Relaxed crystal structures

LaTi2Ga4 (I4/mmm), relaxed in r2SCAN:
{"group": "I4/mmm", "cell": {"a": 6.842, "c": 5.627}, "sites": [["La", "2a", 0, 0, 0], ["Ti", "4d", 0, 0.5, 0.25], ["Ga", "8h", 0.3089, 0.3089, 0]]}

LaRh2Ga3 (P6/mmm), relaxed in PBE:
{"group": "P6/mmm", "cell": {"a": 5.53, "c": 4.145}, "sites": [["La", "1a", 0, 0, 0], ["Rh", "2c", "1/3", "2/3", 0], ["Ga", "3g", 0.5, 0, 0.5]]}

LaRh2Ga3 (P6/mmm), relaxed in r2SCAN:
{"group": "P6/mmm", "cell": {"a": 5.486, "c": 4.116}, "sites": [["La", "1a", 0, 0, 0], ["Rh", "2c", "1/3", "2/3", 0], ["Ga", "3g", 0.5, 0, 0.5]]}

LaRhPtGa3 (P-6m2), relaxed in PBE:
{"group": "P-6m2", "cell": {"a": 5.527, "c": 4.22}, "sites": [["La", "1a", 0, 0, 0], ["Rh", "1c", "1/3", "2/3", 0], ["Pt", "1e", "2/3", "1/3", 0], ["Ga", "3k", 0.4979, 0.5021, 0.5]]}

LaRh2Ga3 (Cmmm), relaxed in PBE:
{"group": "Cmmm", "cell": {"a": 5.686, "b": 9.495, "c": 4.059}, "sites": [["La", "2a", 0, 0, 0], ["Ga", "4i", 0, 0.3225, 0], ["Ga", "2c", 0.5, 0, 0.5], ["Rh", "4f", 0.25, 0.25, 0.5]]}

LaRh2Ga3 (P6/mmm), relaxed in PBE:
{"group": "P6/mmm", "cell": {"a": 9.423, "c": 4.277}, "sites": [["La", "1a", 0, 0, 0], ["La", "2d", "1/3", "2/3", 0.5], ["Rh", "6l", 0.1828, 0.3656, 0], ["Ga", "3f", 0.5, 0, 0], ["Ga", "6k", 0.299, 0, 0.5]]}

LaRh2Ga3 (P6/mmm), relaxed in r2SCAN:
{"group": "P6/mmm", "cell": {"a": 9.363, "c": 4.23}, "sites": [["La", "1a", 0, 0, 0], ["La", "2d", "1/3", "2/3", 0.5], ["Rh", "6l", 0.1825, 0.365, 0], ["Ga", "3f", 0.5, 0, 0], ["Ga", "6k", 0.2991, 0, 0.5]]}

La3Ru2Rh4Ga9 (Cmmm), relaxed in r2SCAN:
{"group": "Cmmm", "cell": {"a": 9.433, "b": 16.247, "c": 4.193}, "sites": [["La", "2a", 0, 0, 0], ["La", "4j", 0, 0.3307, 0.5], ["Ru", "4i", 0, 0.179, 0], ["Rh", "8p", 0.2757, 0.0917, 0], ["Ga", "2b", 0.5, 0, 0], ["Ga", "4e", 0.25, 0.25, 0], ["Ga", "4h", 0.2983, 0, 0.5], ["Ga", "8q", 0.1475, 0.1478, 0.5]]}

LaRu2Ga3 (P6/mmm), relaxed in r2SCAN:
{"group": "P6/mmm", "cell": {"a": 9.468, "c": 4.147}, "sites": [["La", "1a", 0, 0, 0], ["La", "2d", "1/3", "2/3", 0.5], ["Ru", "6l", 0.183, 0.366, 0], ["Ga", "3f", 0.5, 0, 0], ["Ga", "6k", 0.2896, 0, 0.5]]}

LaRu2Ga3 (P6/mmm), relaxed in PBE:
{"group": "P6/mmm", "cell": {"a": 5.554, "c": 4.1}, "sites": [["La", "1a", 0, 0, 0], ["Ru", "2c", "1/3", "2/3", 0], ["Ga", "3g", 0.5, 0, 0.5]]}

LaRuCuGa3 (P-6m2), relaxed in r2SCAN:
{"group": "P-6m2", "cell": {"a": 5.41, "c": 4.175}, "sites": [["La", "1a", 0, 0, 0], ["Ru", "1c", "1/3", "2/3", 0], ["Cu", "1e", "2/3", "1/3", 0], ["Ga", "3k", 0.499, 0.501, 0.5]]}

La3Ru4Cu2Ga9 (Cmmm), relaxed in r2SCAN:
{"group": "Cmmm", "cell": {"a": 9.269, "b": 16.517, "c": 4.17}, "sites": [["La", "2a", 0, 0, 0], ["La", "4j", 0, 0.3394, 0.5], ["Cu", "4i", 0, 0.1855, 0], ["Ru", "8p", 0.2652, 0.0899, 0], ["Ga", "2b", 0.5, 0, 0], ["Ga", "4e", 0.25, 0.25, 0], ["Ga", "4h", 0.2942, 0, 0.5], ["Ga", "8q", 0.1473, 0.1495, 0.5]]}

LaRuRhGa3 (P-6m2), relaxed in r2SCAN:
{"group": "P-6m2", "cell": {"a": 9.422, "c": 4.182}, "sites": [["La", "1a", 0, 0, 0], ["La", "1d", "1/3", "2/3", 0.5], ["La", "1f", "2/3", "1/3", 0.5], ["Ru", "3j", 0.18, 0.82, 0], ["Rh", "3j", 0.8154, 0.1846, 0], ["Ga", "3j", 0.4984, 0.5016, 0], ["Ga", "6m", 0.2941, -0.0009, 0.5]]}
